Relaxed structures: LaOCl on MoSeTe

In the stack, the two sheets are strained by up to about 3% to share a cell.

The stack (Cl22La22Mo18O22Se18Te18), relaxed in r2SCAN+rVV10:
120
Lattice="8.9872 0 0 3.7253 19.8954 0 0 0 26.4404" pbc="T T F"
Se 7.058 0.368 6.989
Se 1.272 1.474 6.985
Se 4.476 2.579 6.982
Se 7.681 3.685 6.981
Se 1.898 4.793 6.983
Se 5.101 5.901 6.986
Se 8.304 7.006 6.99
Se 2.52 8.11 6.994
Se 5.723 9.209 6.995
Se 8.927 10.307 6.991
Se 3.141 11.411 6.984
Se 6.339 12.524 6.978
Se 9.541 13.637 6.975
Se 3.758 14.746 6.978
Se 6.963 15.852 6.985
Se 10.168 16.953 6.991
Se 4.384 18.052 6.994
Se 7.585 19.156 6.992
Mo 3.197 1.104 8.603
Mo 6.4 2.214 8.602
Mo 9.604 3.32 8.601
Mo 3.823 4.421 8.6
Mo 7.028 5.524 8.601
Mo 1.243 6.631 8.607
Mo 4.443 7.738 8.614
Mo 7.644 8.842 8.618
Mo 10.848 9.948 8.617
Mo 5.064 11.052 8.607
Mo 8.268 12.153 8.593
Mo 2.484 13.259 8.586
Mo 5.685 14.37 8.592
Mo 8.886 15.478 8.603
Mo 12.089 16.581 8.612
Mo 6.306 17.685 8.617
Mo 9.507 18.789 8.614
Mo 12.708 19.893 8.607
Te 9.549 13.628 10.447
Te 7.056 0.38 10.471
Te 1.266 1.48 10.465
Te 4.469 2.579 10.469
Te 7.679 3.684 10.473
Te 1.904 4.788 10.472
Te 5.108 5.888 10.47
Te 8.305 6.993 10.475
Te 2.514 8.104 10.483
Te 5.714 9.214 10.488
Te 8.919 10.324 10.486
Te 3.141 11.433 10.475
Te 6.349 12.535 10.458
Te 3.757 14.724 10.457
Te 6.958 15.832 10.476
Te 10.163 16.944 10.486
Te 4.38 18.056 10.488
Te 7.582 19.167 10.482
Cl 2.134 1.066 14.091
Cl 5.735 2.884 14.078
Cl 9.317 4.693 14.073
Cl 3.933 6.508 14.08
Cl 7.551 8.315 14.076
Cl 2.167 10.114 14.072
Cl 5.766 11.911 14.096
Cl 9.386 13.735 14.11
Cl 4.011 15.56 14.095
Cl 7.613 17.353 14.075
Cl 11.223 19.148 14.084
La 4.802 0.167 15.499
La 8.409 1.98 15.501
La 3.03 3.788 15.499
La 6.638 5.596 15.499
La 10.244 7.405 15.498
La 4.863 9.213 15.498
La 8.47 11.018 15.501
La 3.088 12.827 15.504
La 6.695 14.642 15.503
La 10.305 16.449 15.496
La 4.922 18.255 15.498
O 0.31 0.171 16.738
O 6.606 1.074 16.737
O 3.917 1.979 16.739
O 1.227 2.885 16.737
O 7.521 3.789 16.743
O 4.833 4.691 16.736
O 2.143 5.595 16.738
O 8.44 6.499 16.739
O 5.749 7.404 16.739
O 3.059 8.309 16.739
O 9.356 9.212 16.74
O 6.666 10.117 16.74
O 3.974 11.019 16.742
O 10.273 11.923 16.741
O 7.582 12.831 16.739
O 4.89 13.735 16.741
O 11.189 14.639 16.74
O 8.499 15.545 16.738
O 5.81 16.447 16.742
O 12.105 17.353 16.741
O 9.416 18.256 16.738
O 6.725 19.159 16.739
La 2.113 1.073 17.981
La 5.718 2.882 17.982
La 9.326 4.692 17.984
La 3.945 6.5 17.982
La 7.553 8.308 17.983
La 2.176 10.116 17.987
La 5.78 11.927 17.982
La 9.385 13.735 17.981
La 4.004 15.545 17.983
La 7.613 17.352 17.983
La 11.219 19.162 17.982
Cl 4.804 0.17 19.403
Cl 8.407 1.98 19.403
Cl 3.029 3.786 19.403
Cl 6.637 5.596 19.403
Cl 10.242 7.406 19.405
Cl 4.863 9.21 19.403
Cl 8.469 11.021 19.402
Cl 3.089 12.83 19.402
Cl 6.696 14.638 19.403
Cl 10.3 16.448 19.403
Cl 4.926 18.259 19.405
